Crystal record: Ba2La2SbAs (Cmcm)

Ba2La2SbAs was modelled from BaLaSb (I4/mmm; itself a constructed crystal) by replacing 50% of the Sb by As in an ordered pattern.

r2SCAN: meta-GGA DFT, gave the structure
HSE06: hybrid DFT, relaxed for itself
PBEsol: plane-wave DFT, relaxed for itself
PET-OMat-S: machine-learned potential, relaxed for itself

Computing times, on virtual CPUs of a shared AMD EPYC server
Method | k-points | One run
r2SCAN | 5×5×5 | 2.3 min on 1 CPU
PBEsol | 5×5×5 | 79 s on 1 CPU
r2SCAN+SOC | 5×5×5 | 97 s on 4 CPUs
HSE06 | 5×5×5 | 56 s on 12 CPUs
HSEsol | 5×5×5 | 81 s on 8 CPUs
PET-OMat-S | n/a | under 1 s on 1 CPU
One run is the wall time to compute the 12-atom cell from scratch, at fixed geometry with those k-points, plus any analysis of its bands, orbitals and charges, which differs between methods.

HSE06 tends to make a metal's bands too wide and its moments too large, so a GGA is often nearer to measurement. The density of states is a broadened average over interpolated bands, and can be 20% or more from the value at the Fermi level itself.

Orthorhombic, Cmcm (No. 63), with a = 6.914 Å, b = 18.045 Å, c = 6.976 Å
As 4c (0, 0.1306, 1/4)
Sb 4c (0, 0.3793, 1/4)
Ba 4c (0, 0.0659, 3/4), 4c (0, 0.5743, 1/4)
La 8d (1/4, 1/4, 0)

Property | r2SCAN | HSE06 | PBEsol | PET-OMat-S
Formation energy (eV/atom) | −1.084 | −1.029 | −0.916 | −0.885
Volume per atom (Å³) | 36.27 | 36.27 | 34.29 | 36.64
Bulk modulus (GPa) | 36 | n/a | 36 | 30
Density of states within 0.4 eV of E_F (states/eV per atom) | 0.96 | 0.80 | 1.04 | n/a
Shear modulus (GPa) | 17 | n/a | 16 | 15
Debye temperature from elasticity (K) | 173 | n/a | 166 | 164

It has no band gap in r2SCAN. It has none in HSE06 or HSEsol either.

At 0 K, PBEsol finds no imaginary vibration at the zone centre. Its r2SCAN energy of mixing from BaLaSb and BaLaAs in the I4/mmm structure is +16 meV/atom.